Relaxed structures from a DFT study of a Ge dangling bond (backed by three Ge) near the interface of nitrided GeO2 on Ge(001)

They can include metastable forms and reference structures, such as a clean host or a free molecule. Learned potentials proposed many of the starting structures, and made any amorphous part.

A periodic cell (Ge250H8N16O112), relaxed in HSE06:
386
Lattice="11.3532 11.3532 0 -11.3532 11.3532 0 0.4159 -0.037 28.0251" pbc="T T T"
O 0.132 6.227 0.219
O -5.822 11.383 0.159
O 5.531 11.383 0.159
O -5.695 16.826 0.204
O 5.658 16.826 0.204
O 0.132 17.58 0.219
Ge -4.401 6.552 0.796
Ge -6.825 10.049 0.784
Ge 4.529 10.049 0.784
Ge -4.401 17.905 0.796
Ge -10.161 12.297 0.855
Ge 1.192 12.297 0.855
Ge 1.5 7.086 1.032
Ge -0.704 10.594 0.958
Ge -6.878 15.757 0.999
Ge 4.475 15.757 0.999
Ge 1.5 18.439 1.032
Ge -0.704 21.947 0.958
Ge -1.792 3.561 1.063
Ge -1.792 14.914 1.063
Ge -3.65 13.278 1.2
Ge 7.704 13.278 1.2
Ge -5.463 8.45 2.077
Ge 5.891 8.45 2.077
Ge 0.177 2.732 2.222
Ge -2.713 5.53 2.245
Ge -8.395 11.278 2.244
Ge 2.958 11.278 2.244
Ge 0.177 14.085 2.222
Ge -2.713 16.884 2.245
Ge 0.16 8.692 2.262
Ge -2.561 11.414 2.32
Ge 8.793 11.414 2.32
Ge 0.16 20.045 2.262
Ge 2.951 5.676 2.382
Ge -5.542 14.21 2.377
Ge 5.811 14.21 2.377
Ge 2.951 17.029 2.382
Ge -1.288 7.11 3.551
Ge -4.036 9.867 3.552
Ge 7.317 9.867 3.552
Ge -1.288 18.463 3.551
Ge 1.547 4.181 3.674
Ge -6.914 7.151 3.657
Ge 4.439 7.151 3.657
Ge -6.975 12.718 3.66
Ge 4.379 12.718 3.66
Ge 1.547 15.534 3.674
Ge -1.203 1.428 3.81
Ge -4.13 4.272 3.809
Ge -9.737 9.918 3.781
Ge 1.616 9.918 3.781
Ge -1.203 12.781 3.81
Ge -4.131 15.625 3.809
Ge 0.126 5.668 5.022
Ge -5.487 11.285 5.01
Ge 5.866 11.285 5.01
Ge 0.126 17.021 5.022
Ge -5.54 5.732 5.14
Ge 5.814 5.732 5.14
Ge -8.314 8.498 5.145
Ge -2.675 8.486 5.059
Ge 3.04 8.498 5.145
Ge -8.38 14.139 5.106
Ge 2.973 14.139 5.106
Ge -2.674 19.839 5.059
Ge -2.671 2.84 5.164
Ge -11.156 11.345 5.181
Ge 0.197 11.345 5.181
Ge -2.671 14.193 5.164
Ge -1.257 4.285 6.527
Ge 1.582 7.039 6.479
Ge -4.097 7.125 6.534
Ge -6.89 9.926 6.519
Ge -1.252 9.899 6.513
Ge 4.463 9.926 6.519
Ge -4.098 12.716 6.487
Ge 7.255 12.716 6.487
Ge -6.961 15.603 6.495
Ge -1.257 15.638 6.527
Ge 4.392 15.603 6.495
Ge 1.582 18.392 6.479
Ge -4.097 18.479 6.534
Ge -1.252 21.253 6.513
Ge -9.766 12.761 6.585
Ge 1.587 12.761 6.585
Ge 2.984 5.646 7.946
Ge -2.672 5.699 7.929
Ge 0.179 8.472 7.904
Ge -8.323 11.327 7.94
Ge -2.673 11.331 7.933
Ge 3.03 11.327 7.94
Ge 8.681 11.331 7.933
Ge -5.525 14.164 7.882
Ge 5.828 14.164 7.882
Ge 2.984 16.999 7.946
Ge -2.672 17.052 7.929
Ge 0.179 19.825 7.904
Ge 0.152 2.85 7.959
Ge -5.507 8.519 7.975
Ge 5.846 8.519 7.975
Ge 0.152 14.204 7.959
Ge -4.11 4.255 9.286
Ge -1.241 7.094 9.345
Ge -9.743 9.877 9.329
Ge 1.61 9.877 9.329
Ge -6.926 12.76 9.332
Ge 4.427 12.76 9.332
Ge -4.11 15.609 9.286
Ge -1.241 18.447 9.345
Ge -1.275 1.419 9.375
Ge 1.577 4.24 9.383
Ge -6.945 7.076 9.374
Ge 4.408 7.076 9.374
Ge -4.077 9.935 9.37
Ge 7.277 9.935 9.37
Ge -1.274 12.773 9.375
Ge 1.577 15.594 9.383
Ge 0.183 11.296 10.727
Ge 0.182 22.649 10.727
Ge -2.724 2.89 10.757
Ge 0.167 5.688 10.773
Ge -2.656 8.506 10.763
Ge 3 8.491 10.827
Ge -5.509 11.361 10.753
Ge 5.845 11.361 10.753
Ge -8.344 14.149 10.762
Ge 3.009 14.149 10.762
Ge -2.724 14.243 10.757
Ge -5.501 16.991 10.762
Ge 0.167 17.041 10.773
Ge 5.852 16.991 10.762
Ge 3 19.844 10.827
Ge -2.656 19.859 10.763
Ge -1.304 4.329 12.171
Ge -4.07 7.077 12.165
Ge 1.567 7.059 12.249
Ge -6.879 9.933 12.197
Ge -1.224 9.896 12.177
Ge 4.474 9.933 12.197
Ge -9.742 12.684 12.15
Ge 1.611 12.684 12.15
Ge -4.167 12.837 12.161
Ge 7.186 12.837 12.161
Ge -6.916 15.554 12.171
Ge 4.437 15.554 12.171
Ge -1.304 15.682 12.171
Ge -4.07 18.43 12.165
Ge 1.567 18.412 12.249
Ge -1.224 21.25 12.177
Ge 0.113 2.79 13.413
Ge -2.688 11.412 13.439
Ge 8.666 11.412 13.439
Ge 0.113 14.143 13.413
Ge 3.037 5.587 13.592
Ge -5.455 8.485 13.605
Ge 5.898 8.485 13.605
Ge -8.279 11.333 13.638
Ge 3.074 11.333 13.638
Ge 3.037 16.94 13.592
Ge -2.674 5.763 13.687
Ge 0.118 8.458 13.684
Ge -5.593 14.16 13.706
Ge 5.76 14.16 13.706
Ge -2.674 17.116 13.687
Ge 0.118 19.811 13.684
Ge 1.523 4.097 14.85
Ge 1.523 15.45 14.85
Ge -4.019 10.028 14.904
Ge 7.334 10.028 14.904
Ge -1.312 12.811 14.861
Ge 10.041 12.811 14.861
Ge 4.464 7.039 14.986
Ge 1.64 9.886 14.98
Ge -4.082 15.597 14.996
Ge 7.271 15.597 14.996
Ge 4.464 18.392 14.986
Ge 1.64 21.239 14.98
Ge -6.988 12.729 15.241
Ge 4.365 12.729 15.241
Ge -1.376 7.212 15.284
Ge -1.376 18.565 15.284
Ge 0.202 0.079 16.151
Ge 0.336 5.699 16.224
Ge 0.202 11.432 16.151
Ge 0.336 17.052 16.224
Ge -2.631 2.872 16.342
Ge 2.758 8.132 16.33
Ge -2.631 14.225 16.342
Ge 2.759 19.486 16.33
Ge -5.337 5.793 16.409
Ge 6.016 5.793 16.409
Ge 2.501 2.546 16.51
Ge -2.318 9.273 16.512
Ge 9.035 9.273 16.512
Ge -5.387 11.28 16.49
Ge 5.966 11.28 16.49
Ge 2.501 13.9 16.51
O 1.66 6.792 16.555
O 1.66 18.146 16.555
O -4.136 7.021 16.919
O 7.217 7.021 16.919
N 1.224 1.31 17.181
H -1.704 3.72 17.207
N -0.899 10.298 17.17
N 10.455 10.298 17.17
N 1.224 12.663 17.181
H -1.705 15.073 17.207
O -6.373 10.181 17.477
O 4.98 10.181 17.477
O 0.178 4.768 17.75
Ge -4.125 12.953 17.771
Ge 7.228 12.953 17.771
O 0.178 16.121 17.75
N 2.933 3.603 18.014
O 5.343 5.251 17.951
O 3.186 8.238 18.03
O -5.657 13.837 18.033
O 5.696 13.837 18.033
N 2.933 14.957 18.014
O 5.343 16.604 17.951
O 3.186 19.591 18.03
N -3.271 9.386 18.125
N 8.082 9.386 18.125
Ge -4.035 7.779 18.509
Ge 7.318 7.779 18.509
Ge -6.679 15.126 18.59
Ge 4.674 15.126 18.59
Ge -6.811 9.032 18.719
Ge 4.542 9.033 18.719
Ge 1.526 4.453 18.84
Ge -0.265 9.626 18.773
O -9.99 10.247 18.784
O 1.363 10.247 18.784
Ge -9.805 11.99 18.828
Ge 1.548 11.99 18.828
Ge 1.526 15.806 18.84
Ge -0.265 20.979 18.773
O -0.163 7.891 18.893
O -0.163 19.244 18.893
O -5.618 7.867 19.186
O 5.735 7.867 19.186
O -8.153 12.291 19.267
O 3.2 12.291 19.267
N -3.176 12.489 19.318
N 8.177 12.489 19.318
O -2.997 6.83 19.492
Ge -2.932 10.632 19.487
Ge 8.421 10.632 19.487
O -2.997 18.183 19.492
O 1.857 5.988 19.588
O 1.857 17.342 19.588
O -2.799 4.027 19.834
O -2.799 15.381 19.834
O -1.322 10.222 20.041
O 10.032 10.222 20.041
O 0.445 0.953 20.131
O 0.445 12.306 20.131
O 0.89 3.6 20.21
Ge 0.478 6.886 20.178
O 0.89 14.954 20.21
Ge 0.478 18.239 20.178
O -7.225 9.718 20.253
O 4.128 9.718 20.253
O -6.548 15.136 20.335
O 4.805 15.136 20.335
Ge -2.495 5.594 20.574
O -4.132 10.128 20.629
O 7.222 10.128 20.629
Ge -7.452 11.377 20.584
Ge 3.902 11.377 20.584
Ge -2.907 13.801 20.63
Ge 8.446 13.801 20.63
Ge -2.495 16.947 20.574
O -0.796 5.878 20.843
O -5.971 12.238 20.833
O 5.382 12.238 20.833
O -0.796 17.231 20.843
Ge 0.268 2.321 21.175
Ge 0.268 13.674 21.175
O 1.153 7.86 21.442
Ge -5.97 13.887 21.418
Ge 5.383 13.887 21.418
O 1.153 19.213 21.442
O -1.433 2.358 21.585
O -1.433 13.711 21.585
O -4.261 14.036 21.76
O 7.092 14.037 21.76
O -8.471 11.467 21.978
O 2.882 11.467 21.978
O -3.377 5.692 22.086
O -3.377 17.046 22.086
Ge -4.043 9.994 22.36
Ge 7.31 9.994 22.36
O 1.232 2.272 22.645
O -3.141 8.498 22.551
O 8.212 8.498 22.551
O 1.232 13.625 22.645
O -7.154 13.933 22.724
O 4.199 13.933 22.724
O -5.639 7.343 22.98
O 5.715 7.343 22.98
H -5.423 10.036 22.966
H 5.93 10.036 22.966
O -3.01 11.273 23.002
O 8.344 11.273 23.002
Ge -8.563 12.896 22.976
Ge 2.79 12.896 22.976
Ge -3.913 7.037 23.055
Ge 1.512 7.445 23.086
Ge -3.913 18.39 23.055
Ge 1.512 18.798 23.086
O 1.637 5.677 23.293
O 1.637 17.03 23.293
O 3.061 8.117 23.535
O 3.061 19.47 23.535
O 0.197 8.281 23.896
O 0.197 19.634 23.896
Ge -6.87 7.347 24.209
Ge 4.484 7.347 24.209
O 4.185 5.663 24.582
O -8.394 12.261 24.581
O 2.959 12.261 24.581
O 4.185 17.016 24.582
Ge 2.526 5.15 24.739
O -3.605 6.842 24.736
Ge -2.752 11.381 24.727
Ge 8.601 11.381 24.727
Ge 2.526 16.503 24.739
O -3.605 18.195 24.736
O -1.954 12.887 25.121
O 9.399 12.887 25.121
Ge -0.269 9.365 25.176
O -1.937 9.894 25.195
O 9.416 9.894 25.195
O 0.486 10.948 25.186
H -4.178 15.43 25.235
H 7.175 15.43 25.235
Ge -0.269 20.718 25.176
O 0.486 22.302 25.186
O 2.627 3.487 25.258
O 2.627 14.84 25.258
O -4.377 11.324 25.431
O 6.976 11.324 25.431
N -3.241 4.189 25.594
N -3.241 15.542 25.594
O -1.005 5.879 25.698
O -6.444 8.191 25.684
O 4.909 8.191 25.684
O -1.005 17.232 25.698
Ge -9.302 11.389 25.79
Ge 2.051 11.389 25.79
Ge -2.746 5.885 25.887
O 1.797 6.249 25.868
Ge -2.746 17.238 25.887
O 1.797 17.602 25.868
O -8.678 9.812 26.137
O 2.675 9.812 26.137
O -6.325 13.256 26.174
O 5.028 13.256 26.174
Ge -2.457 14.093 26.313
Ge 8.896 14.093 26.313
Ge 0.267 6.647 26.578
O 0.009 8.384 26.604
Ge -7.921 13.915 26.563
Ge 3.432 13.915 26.563
Ge 0.267 18 26.578
O 0.009 19.737 26.604
Ge -4.992 12.278 26.768
Ge 6.362 12.278 26.768
Ge -7.457 8.865 26.957
Ge 3.896 8.865 26.957
N -9.111 12.606 27.135
N 2.242 12.606 27.135
O -1.145 3.384 27.297
O -1.145 14.737 27.297
O -3.035 6.792 27.361
N -3.598 13.21 27.416
N 7.756 13.21 27.416
O -3.035 18.145 27.361
H -0.873 10.277 27.61
H 10.48 10.277 27.61
O 3.723 3.699 27.858
O 3.082 7.595 27.851
O 3.723 15.052 27.858
O 3.082 18.948 27.851

A periodic cell (Ge250H7N16O112, charge +1), relaxed in HSE06:
385
Lattice="11.3532 11.3532 0 -11.3532 11.3532 0 0.4159 -0.037 28.0251" pbc="T T T"
O 0.131 6.227 0.22
O -5.823 11.387 0.161
O 5.534 11.384 0.161
O -5.696 16.826 0.201
O 5.66 16.827 0.205
O 0.131 17.585 0.218
Ge -4.399 6.553 0.795
Ge -6.823 10.051 0.783
Ge 4.529 10.051 0.783
Ge -4.402 17.907 0.788
Ge -10.16 12.298 0.855
Ge 1.193 12.297 0.855
Ge 1.5 7.086 1.031
Ge -0.703 10.595 0.958
Ge -6.879 15.758 0.996
Ge 4.477 15.757 1
Ge 1.502 18.439 1.029
Ge -0.702 21.948 0.958
Ge -1.79 3.562 1.059
Ge -1.79 14.914 1.06
Ge -3.649 13.279 1.198
Ge 7.705 13.279 1.198
Ge -5.461 8.452 2.076
Ge 5.891 8.451 2.074
Ge 0.179 2.735 2.219
Ge -2.71 5.532 2.243
Ge -8.393 11.279 2.243
Ge 2.96 11.279 2.244
Ge 0.178 14.086 2.221
Ge -2.711 16.886 2.238
Ge 0.162 8.693 2.262
Ge -2.56 11.416 2.319
Ge 8.795 11.418 2.32
Ge 0.163 20.047 2.262
Ge 2.952 5.678 2.381
Ge -5.541 14.212 2.374
Ge 5.815 14.212 2.379
Ge 2.952 17.03 2.382
Ge -1.286 7.111 3.55
Ge 7.319 9.868 3.549
Ge -1.286 18.465 3.547
Ge -4.034 9.868 3.55
Ge 1.549 4.183 3.672
Ge -6.912 7.153 3.655
Ge 4.44 7.153 3.655
Ge -6.973 12.719 3.658
Ge 4.38 12.718 3.66
Ge 1.548 15.535 3.673
Ge -1.198 1.432 3.809
Ge -4.125 4.275 3.809
Ge -9.734 9.921 3.78
Ge 1.617 9.919 3.78
Ge -1.202 12.782 3.809
Ge -4.129 15.628 3.803
Ge 0.129 5.67 5.021
Ge -5.485 11.287 5.008
Ge 5.868 11.287 5.009
Ge 0.127 17.023 5.019
Ge -5.537 5.734 5.137
Ge 5.816 5.734 5.136
Ge -8.31 8.501 5.144
Ge -2.672 8.487 5.058
Ge 3.042 8.5 5.144
Ge -8.378 14.141 5.104
Ge 2.975 14.14 5.105
Ge -2.672 19.841 5.056
Ge -2.664 2.845 5.166
Ge -11.153 11.348 5.179
Ge 0.199 11.346 5.179
Ge -2.67 14.196 5.16
Ge -1.249 4.291 6.533
Ge 1.583 7.04 6.479
Ge -4.094 7.127 6.532
Ge -6.885 9.929 6.519
Ge -1.25 9.9 6.51
Ge 4.465 9.927 6.518
Ge -4.096 12.719 6.484
Ge 7.26 12.72 6.483
Ge -6.96 15.606 6.491
Ge -1.255 15.64 6.524
Ge 4.396 15.605 6.491
Ge 1.584 18.395 6.476
Ge -4.096 18.482 6.53
Ge -1.251 21.257 6.508
Ge -9.763 12.765 6.585
Ge 1.589 12.761 6.583
Ge 2.988 5.646 7.946
Ge -2.671 5.705 7.933
Ge 0.18 8.473 7.904
Ge -8.321 11.328 7.939
Ge -2.671 11.332 7.928
Ge 3.031 11.329 7.939
Ge 8.684 11.335 7.929
Ge -5.524 14.166 7.878
Ge 5.833 14.166 7.877
Ge 2.988 17.001 7.941
Ge -2.67 17.057 7.923
Ge 0.181 19.83 7.898
Ge 0.159 2.851 7.966
Ge -5.505 8.519 7.975
Ge 5.849 8.521 7.974
Ge 0.154 14.206 7.956
Ge -4.107 4.257 9.284
Ge -9.743 9.882 9.327
Ge 1.612 9.876 9.328
Ge -6.922 12.765 9.331
Ge 4.435 12.76 9.324
Ge -4.111 15.614 9.278
Ge -1.24 18.455 9.338
Ge -1.273 1.423 9.376
Ge 1.586 4.245 9.392
Ge -6.943 7.077 9.372
Ge -1.237 7.1 9.351
Ge 4.407 7.08 9.371
Ge -4.071 9.936 9.37
Ge 7.279 9.941 9.366
Ge -1.272 12.772 9.37
Ge 1.583 15.595 9.377
Ge 0.184 11.297 10.726
Ge -2.72 14.25 10.744
Ge 0.182 22.652 10.725
Ge -2.725 2.891 10.758
Ge 0.164 5.687 10.778
Ge -2.661 8.511 10.776
Ge 3.002 8.492 10.828
Ge -5.511 11.356 10.75
Ge 5.848 11.364 10.751
Ge -8.334 14.142 10.777
Ge 3.021 14.153 10.751
Ge -5.495 16.997 10.759
Ge 5.855 16.991 10.758
Ge 0.175 17.052 10.758
Ge 2.999 19.845 10.821
Ge -2.65 19.869 10.757
Ge 1.632 12.676 12.133
Ge -1.299 15.692 12.146
Ge -1.308 4.33 12.174
Ge -4.072 7.074 12.17
Ge 1.567 7.058 12.244
Ge 7.281 7.093 12.154
Ge -6.883 9.934 12.197
Ge -1.204 9.892 12.192
Ge 4.477 9.933 12.195
Ge -9.747 12.686 12.157
Ge -4.165 12.849 12.151
Ge 7.185 12.839 12.163
Ge -6.91 15.573 12.182
Ge 4.444 15.553 12.169
Ge 1.567 18.417 12.246
Ge -1.223 21.257 12.178
Ge 0.105 2.79 13.419
Ge -2.72 11.406 13.44
Ge 8.664 11.414 13.442
Ge 0.149 14.171 13.365
Ge 3.027 5.588 13.6
Ge -5.473 8.477 13.602
Ge 5.902 8.492 13.609
Ge -8.289 11.322 13.639
Ge 3.08 11.332 13.64
Ge 3.044 16.944 13.579
Ge -2.682 5.757 13.694
Ge 0.125 8.445 13.698
Ge -5.588 14.128 13.72
Ge 5.759 14.158 13.71
Ge -2.643 17.149 13.656
Ge 0.122 19.82 13.68
Ge -1.222 12.801 14.817
Ge 1.54 15.452 14.838
Ge 1.512 4.099 14.854
Ge -4.023 10.005 14.912
Ge 7.329 10.039 14.911
Ge 10.034 12.812 14.869
Ge 4.453 7.048 14.978
Ge 1.657 9.872 14.98
Ge 7.263 15.594 15.007
Ge -4.071 15.671 14.985
Ge 4.451 18.388 14.994
Ge 1.637 21.234 14.998
Ge -7.014 12.733 15.25
Ge 4.365 12.726 15.247
Ge -1.38 7.202 15.29
Ge -1.375 18.584 15.281
Ge 0.197 0.082 16.158
Ge 0.333 5.698 16.239
Ge 0.223 11.4 16.167
Ge -2.738 14.087 16.191
Ge 0.314 17.035 16.196
Ge 2.734 19.46 16.345
Ge -2.641 2.868 16.354
Ge -5.355 5.785 16.416
Ge 5.989 5.821 16.422
Ge 2.763 8.129 16.352
Ge 2.482 2.555 16.521
Ge -2.319 9.256 16.519
Ge 9.028 9.288 16.521
Ge -5.43 11.252 16.468
Ge 5.957 11.277 16.505
Ge 2.493 13.888 16.505
O 1.658 6.792 16.559
O 1.63 18.125 16.585
O -4.154 7.014 16.927
O 7.177 7.064 16.902
N 1.217 1.313 17.189
H -1.714 3.714 17.221
N -0.909 10.295 17.172
N 10.449 10.305 17.177
N 1.214 12.655 17.184
O -6.378 10.184 17.512
O 4.979 10.154 17.473
O 0.11 16.039 17.679
O 0.177 4.761 17.76
Ge -4.153 12.922 17.808
Ge 7.207 12.96 17.783
O 5.29 16.611 17.945
N 2.932 3.607 18.021
O 5.342 5.258 17.962
O 3.198 8.216 18.048
O -5.641 13.867 18.007
O 5.678 13.857 18.023
N 2.894 14.938 18.017
O 3.175 19.578 18.04
N -3.28 9.378 18.126
N 8.082 9.391 18.136
Ge -4.046 7.771 18.516
Ge 7.315 7.785 18.511
Ge -6.685 15.133 18.599
Ge 4.636 15.128 18.593
Ge -6.827 9.018 18.738
Ge 4.547 9.026 18.738
Ge -0.265 9.62 18.775
O 1.363 10.238 18.757
Ge -9.81 11.99 18.837
Ge 1.559 11.979 18.83
Ge 1.451 15.774 18.804
Ge -0.277 20.986 18.785
O 1.354 21.601 18.787
Ge 1.523 4.454 18.855
O -0.166 7.887 18.895
O -0.187 19.252 18.903
O -5.626 7.86 19.2
O 5.744 7.867 19.214
O 3.216 12.274 19.249
O -8.153 12.285 19.263
N -3.181 12.479 19.323
N 8.164 12.498 19.325
O -2.993 18.123 19.415
O -2.995 6.833 19.493
Ge -2.935 10.614 19.493
Ge 8.411 10.643 19.498
O 1.791 17.312 19.535
O 1.856 5.992 19.592
O -2.801 4.032 19.831
O -2.784 15.356 19.831
O -1.32 10.224 20.041
O 0.443 0.956 20.138
O 10.023 10.238 20.05
O 0.9 3.598 20.225
Ge 0.476 6.887 20.187
O 0.479 12.275 20.153
O 0.775 14.943 20.166
Ge 0.456 18.235 20.179
O -7.238 9.713 20.266
O 4.128 9.72 20.265
O -6.538 15.132 20.337
O 4.78 15.136 20.335
Ge -2.497 5.595 20.578
O -4.137 10.127 20.634
O 7.207 10.135 20.632
Ge -7.457 11.376 20.588
Ge 3.908 11.383 20.59
Ge -2.91 13.79 20.646
Ge 8.439 13.81 20.635
Ge -2.51 16.937 20.561
O -0.796 5.874 20.843
O -5.975 12.241 20.819
O 5.383 12.251 20.834
O -0.823 17.249 20.864
Ge 0.263 2.322 21.187
Ge 0.258 13.653 21.177
O 1.149 7.864 21.447
Ge -5.974 13.882 21.428
Ge 5.377 13.899 21.423
O 1.177 19.189 21.429
O -1.439 2.363 21.589
O -1.441 13.655 21.596
O -4.264 14.028 21.768
O 7.085 14.055 21.761
O -8.476 11.473 21.979
O 2.88 11.482 21.974
O -3.378 5.691 22.087
O -3.422 17.044 22.05
Ge -4.047 9.988 22.368
Ge 7.305 9.99 22.363
O -3.143 8.494 22.548
O 8.204 8.489 22.527
O 1.241 13.65 22.632
O 1.224 2.269 22.658
O -7.159 13.932 22.727
O 4.2 13.941 22.733
O -5.639 7.34 22.981
O 5.704 7.348 22.979
H -5.43 10.03 22.968
H 5.927 10.031 22.976
O -3.016 11.27 23.003
O 8.34 11.269 23
Ge -8.569 12.896 22.986
Ge 2.79 12.905 22.98
Ge -3.927 18.386 23.043
Ge -3.915 7.034 23.06
Ge 1.506 7.447 23.093
Ge 1.516 18.791 23.083
O 1.633 5.679 23.294
O 1.641 17.024 23.293
O 3.054 8.121 23.541
O 3.062 19.468 23.535
O 0.189 8.282 23.898
O 0.198 19.636 23.878
Ge -6.869 7.346 24.211
Ge 4.477 7.349 24.212
O 4.181 5.664 24.581
O -8.39 12.256 24.585
O 2.952 12.26 24.58
O 4.187 17.015 24.586
Ge 2.522 5.15 24.74
O -3.605 6.843 24.74
Ge -2.755 11.382 24.729
Ge 8.602 11.38 24.725
Ge 2.528 16.5 24.742
O -3.598 18.19 24.719
O -1.956 12.888 25.118
O 9.399 12.886 25.119
Ge -0.274 9.365 25.179
O -1.942 9.894 25.196
O 9.418 9.89 25.184
O 0.481 10.949 25.188
H 7.171 15.429 25.244
Ge -0.267 20.715 25.164
O 0.488 22.299 25.178
O 2.626 3.485 25.255
O 2.629 14.837 25.26
H -4.19 15.429 25.257
O -4.381 11.326 25.43
O 6.978 11.321 25.431
N -3.241 4.188 25.594
N -3.244 15.541 25.593
O -1.005 5.877 25.698
O -6.443 8.195 25.683
O 4.907 8.193 25.685
O -1.006 17.228 25.696
Ge -9.304 11.386 25.793
Ge 2.047 11.389 25.792
Ge -2.745 5.883 25.888
O 1.796 6.25 25.869
Ge -2.747 17.238 25.88
O 1.797 17.6 25.867
O -8.683 9.809 26.145
O 2.671 9.812 26.139
O -6.325 13.262 26.176
O 5.028 13.251 26.173
Ge -2.457 14.093 26.312
Ge 8.897 14.091 26.311
Ge 0.265 6.646 26.579
O 0.005 8.384 26.606
Ge -7.923 13.916 26.564
Ge 3.434 13.913 26.565
Ge 0.265 17.999 26.575
O 0.008 19.735 26.592
Ge -4.993 12.281 26.768
Ge 6.363 12.277 26.768
Ge -7.456 8.864 26.957
Ge 3.894 8.866 26.957
N -9.112 12.607 27.135
N 2.242 12.606 27.136
O -1.143 3.382 27.295
O -1.143 14.735 27.295
O -3.044 18.151 27.35
O -3.032 6.791 27.362
N -3.597 13.21 27.415
N 7.757 13.209 27.415
H -0.873 10.276 27.611
H 10.484 10.271 27.61
O 3.719 3.7 27.859
O 3.084 7.595 27.853
O 3.726 15.049 27.861
O 3.089 18.944 27.852
